Relaxed structures from a DFT study of an N vacancy near the interface of Si3N4 on the polar faces of Al0.25Ga0.75N

They can include metastable forms and reference structures, such as a clean host or a free molecule. Learned potentials proposed many of the starting structures, and made any amorphous part.

A reaction's end (Al20Ga55H22N145Si50, charge +2), relaxed in HSE06:
292
Lattice="11.4786 0 0 -0.4415 11.4701 0 -0.3003 -0.2072 23.7841" pbc="T T T"
H 7.246 10.32 0.036
N 10.213 1.186 0.484
N 0.041 6.606 0.537
N 9.179 4.391 0.681
N 7.001 1.966 0.792
N 3.847 2.705 0.84
N 0.763 3.503 0.844
N 6.094 5.016 0.769
N 10.571 9.667 0.829
N 4.319 11.07 0.802
N 1.648 0.405 0.946
N 3.105 5.796 0.945
N 8.31 7.36 0.919
N 5.248 8.033 0.92
N 2.129 8.888 0.851
N 7.475 10.411 1.014
Ga 8.748 2.486 1.259
Ga 10.143 7.847 1.341
Al 9.259 10.953 1.325
Al 0.417 1.661 1.371
Ga 5.702 3.178 1.411
Ga 10.958 4.851 1.405
Ga 7.841 5.565 1.447
Ga 1.794 7.037 1.379
Al 0.845 10.181 1.427
Ga 6.556 0.271 1.458
Ga 3.365 0.887 1.456
Ga 2.59 4.089 1.465
Al 4.763 6.261 1.461
Ga 3.904 9.314 1.511
Ga 6.993 8.619 1.552
N 9.229 10.931 3.236
N 0.363 1.748 3.277
N 8.794 2.51 3.255
N 10.966 4.838 3.31
N 10.104 7.834 3.294
N 0.863 10.073 3.331
N 6.531 0.203 3.391
N 3.494 0.952 3.393
N 5.666 3.316 3.361
N 2.579 4.051 3.407
N 7.827 5.542 3.364
N 4.825 6.324 3.374
N 1.734 7.105 3.368
N 3.899 9.317 3.429
N 6.95 8.607 3.455
Ga 1.687 0.44 3.925
Ga 10.099 1.236 3.94
Ga 7.002 2.013 3.94
Al 3.041 5.826 3.925
Ga 10.547 9.641 3.929
Ga 3.906 2.753 3.993
Ga 0.805 3.516 3.965
Ga 9.203 4.284 3.952
Al 6.09 5.054 3.974
Ga -0.033 6.602 3.992
Ga 8.332 7.335 3.978
Al 5.218 8.073 4.016
Al 2.137 8.848 3.997
Ga 7.459 10.426 3.974
Ga 4.345 11.139 4.041
N 2.995 5.846 5.848
N 1.691 0.462 5.897
N 10.094 1.229 5.889
N 6.987 1.963 5.905
N 3.892 2.753 5.936
N 0.77 3.548 5.917
N 9.247 4.304 5.898
N 6.106 5.047 5.858
N -0.037 6.559 5.941
N 8.331 7.359 5.911
N 5.191 8.129 5.892
N 2.159 8.85 5.896
N 10.531 9.65 5.877
N 7.423 10.454 5.922
N 4.365 11.131 5.993
Al 6.55 0.215 6.519
Ga 0.378 1.744 6.545
Ga 8.763 2.505 6.503
Ga 5.668 3.267 6.524
Ga 2.561 4.058 6.512
Al 10.975 4.804 6.519
Ga 7.871 5.56 6.497
Ga 4.771 6.321 6.508
Al 1.715 7.093 6.485
Ga 10.105 7.874 6.526
Ga 6.975 8.642 6.497
Al 3.89 9.36 6.511
Ga 0.824 10.143 6.533
Ga 9.211 10.919 6.535
Ga 3.448 0.968 6.553
N 6.538 0.224 8.426
N 8.755 2.515 8.443
N 10.977 4.795 8.417
N 7.819 5.562 8.435
N 1.712 7.099 8.378
N 6.94 8.63 8.442
N 3.914 9.327 8.405
N 3.414 1.008 8.537
N 0.405 1.715 8.517
N 5.626 3.3 8.485
N 2.599 4.021 8.476
N 4.819 6.323 8.469
N 10.089 7.917 8.469
N 0.832 10.192 8.507
N 9.21 10.927 8.488
Ga 9.185 4.319 9.03
Al 6.099 5.051 9.046
Ga -0.059 6.608 9.009
Ga 8.302 7.365 9.017
Al 5.22 8.092 9.015
Ga 4.318 11.127 9.004
Al 1.684 0.456 9.119
Ga 10.078 1.251 9.094
Ga 6.983 2.017 9.058
Al 3.892 2.784 9.062
Ga 0.831 3.53 9.117
Ga 3.017 5.827 9.075
Ga 2.139 8.861 9.085
Ga 7.431 10.408 9.059
Ga 10.546 9.693 9.173
N 6.108 5.028 10.947
N -0.055 6.651 10.932
N 8.319 7.395 10.933
N 5.205 8.101 10.906
N 10.064 1.323 11.039
N 7.036 2.005 11.024
N 3.892 2.781 10.986
N 9.169 4.325 10.961
N 2.959 5.858 11.027
N 7.434 10.42 11.025
N 4.266 11.054 10.973
N 1.663 0.459 11.072
N 0.808 3.519 11.123
N 2.158 8.817 11.057
N 10.543 9.763 11.197
Ga 3.461 0.969 11.419
Ga 6.487 0.193 11.506
Ga 10.94 4.88 11.518
Al 0.338 1.738 11.634
Al 8.774 2.592 11.582
Ga 5.678 3.253 11.59
Ga 7.843 5.639 11.594
Ga 4.771 6.3 11.564
Al 1.634 7.073 11.624
Ga 10.071 7.912 11.605
Ga 6.969 8.616 11.564
Al 3.908 9.267 11.56
Ga 9.134 11.052 11.721
Ga 2.583 4.088 11.764
Ga 0.912 10.112 11.84
H 0.256 1.529 13.217
N 6.128 0.12 13.344
H 3.807 1.2 13.304
N 8.891 2.951 13.406
N 10.743 5.21 13.448
N 8.034 5.798 13.523
N 4.997 6.159 13.483
N 1.334 7.137 13.487
N 9.947 7.835 13.506
N 6.943 8.343 13.474
N 4.015 8.724 13.501
N 2.96 4.304 13.641
N 9.033 0.064 13.731
N 5.519 3.114 13.663
N 1.531 9.823 13.79
H 6.497 3.22 13.946
H -0.061 4.551 13.86
Si 9.103 4.581 13.943
H 4.171 9.643 13.936
Si 8.348 7.447 14.033
Si 5.128 1.29 14.121
Si -0.262 6.846 14.096
Si 5.441 7.691 14.056
Si 4.57 4.666 14.176
Si 2.34 8.322 14.203
H 0.446 2.677 14.274
H 9.278 11 14.306
Si 6.967 11.25 14.39
Si 8.895 1.734 14.597
N 0.555 3.421 14.975
Si 2.162 3.938 15.089
Si 0.864 10.555 15.111
N 7.357 1.371 15.274
N 1.548 0.748 15.391
N 9.202 4.318 15.611
N 10.654 10.652 15.553
N 4.711 0.58 15.685
N 3.307 2.724 15.656
N 8.399 7.915 15.74
N 10.159 1.853 15.771
N 5.601 7.887 15.778
N 6.738 10.425 15.837
N 4.747 4.774 15.921
N -0.399 6.806 15.865
N 2.783 8.021 15.868
Si 10.637 3.481 16.012
Si 3.045 1.151 16.118
Si -0.069 0.803 16.151
H 9.054 5.108 16.223
N 1.972 5.256 16.271
Si 6.991 8.789 16.285
Si 6.453 0.575 16.532
Si 4.529 3.254 16.729
Si 9.765 7.6 16.735
Si 4.274 7.924 16.806
N 1.25 9.949 16.769
Si 3.484 5.31 17.05
Si 0.5 5.772 17
Si -0.399 10.198 17.168
Si 2.451 8.975 17.314
N 5.767 2.197 17.436
N -0.389 4.228 17.459
H 6.589 2.798 17.556
H 6.808 6.071 17.674
N 2.689 1.287 17.783
N 10.273 8.911 17.806
N -0.12 0.315 17.877
N 9.399 6.432 17.932
N 4.079 6.609 17.945
N 3.572 3.906 18.019
N 7.029 8.875 18.007
N 7.104 0.336 18.172
H 2.223 0.502 18.212
N 0.613 6.788 18.451
Si 7.926 6.001 18.632
H 8.705 2.117 18.776
Si 2.726 2.663 18.788
Si 7.429 10.402 18.78
Si 10.073 3.886 18.886
N 9.687 2.212 19.003
Si 5.944 1.244 19.124
N 8.352 4.432 19.183
Si 10.562 6.503 19.214
Si 10.404 0.684 19.301
N 2.218 8.761 19.322
N 9.034 10.66 19.41
Si 6.509 8.16 19.536
H 3.235 8.624 19.475
Si 10.127 9.272 19.51
Si 4.287 6.238 19.664
N 5.024 -0.115 19.819
N 1.354 2.983 19.817
N 10.957 4.967 19.91
Si 1.559 7.157 19.881
N 3.892 2.234 19.955
N 5.433 4.903 20.023
N 2.578 5.802 20.133
N 7.489 6.882 20.075
N 4.876 7.96 20.063
N 6.418 2.522 20.203
N 9.912 7.748 20.183
N 6.678 9.765 20.206
Si 7.122 4.09 20.317
N 2.179 0.293 20.383
N 0.021 9.848 20.441
Si 1.127 4.59 20.477
Si 1.737 10.059 20.535
Si 4.903 3.367 20.618
Si 3.813 0.694 20.682
Si 4.868 9.762 20.722
Si 1.159 1.575 20.926
H -0.345 10.692 20.916
N 11.033 0.898 21.022
Si 8.699 7.349 21.326
N 0.697 7.32 21.446
H 0.161 8.185 21.388
N 3.193 9.89 21.556
Si 7.321 10.08 21.807
N 8.406 0.263 22.041
N 7.349 4.327 22.041
N 0.771 4.79 22.178
N 9.545 5.993 22.203
N 8.23 8.715 22.188
N 4.116 0.935 22.343
N 4.511 3.637 22.261
N 5.578 10.151 22.3
H 7.619 0.781 22.448
Si 9.842 1.233 22.412
N 1.696 2.281 22.399
N 10.121 3.007 22.385
H 5.457 6.125 22.389
Si -0.178 6.192 22.523
Si 8.964 4.376 22.703
Si 5.762 4.743 22.812
Si 3.441 2.401 22.913
Si 0.38 3.318 22.913
Si 4.095 10.834 22.86
H 1.903 8.667 23.617
H 10.223 9.443 23.591
H 7.956 7.319 23.695
H 4.974 7.873 23.685
